Relaxed crystal structures

WSeS (P-3m1), relaxed in optB88-vdW:
{"group": "P-3m1", "cell": {"a": 3.261, "c": 12.897}, "sites": [["W", "2d", "1/3", "2/3", 0.2398], ["Se", "2d", "1/3", "2/3", 0.6268], ["S", "2d", "1/3", "2/3", 0.8798]]}

Hf2Se3S3 (Pm), relaxed in optB88-vdW:
{"group": "Pm", "cell": {"a": 5.33, "b": 3.685, "c": 9.362, "beta": 97.42}, "sites": [["Hf", "1a", 0, 0, 0], ["Hf", "1b", 0.4294, 0.5, 0.677], ["Se", "1a", 0.1749, 0, 0.4941], ["Se", "1a", 0.4762, 0, 0.8946], ["Se", "1b", 0.9525, 0.5, 0.7831], ["S", "1a", 0.6056, 0, 0.5216], ["S", "1b", 0.2382, 0.5, 0.1612], ["S", "1b", 0.8419, 0.5, 0.1655]]}

PtSeS (P3m1), relaxed in r2SCAN+D4:
{"group": "P3m1", "cell": {"a": 3.639, "c": 5.258}, "sites": [["Pt", "1a", 0, 0, 0], ["Se", "1b", "1/3", "2/3", 0.2523], ["S", "1c", "2/3", "1/3", 0.7713]]}

ZrS2 (P-3m1), relaxed in r2SCAN+D4:
{"group": "P-3m1", "cell": {"a": 3.68, "c": 5.936}, "sites": [["Zr", "1a", 0, 0, 0], ["S", "2d", "1/3", "2/3", 0.2423]]}
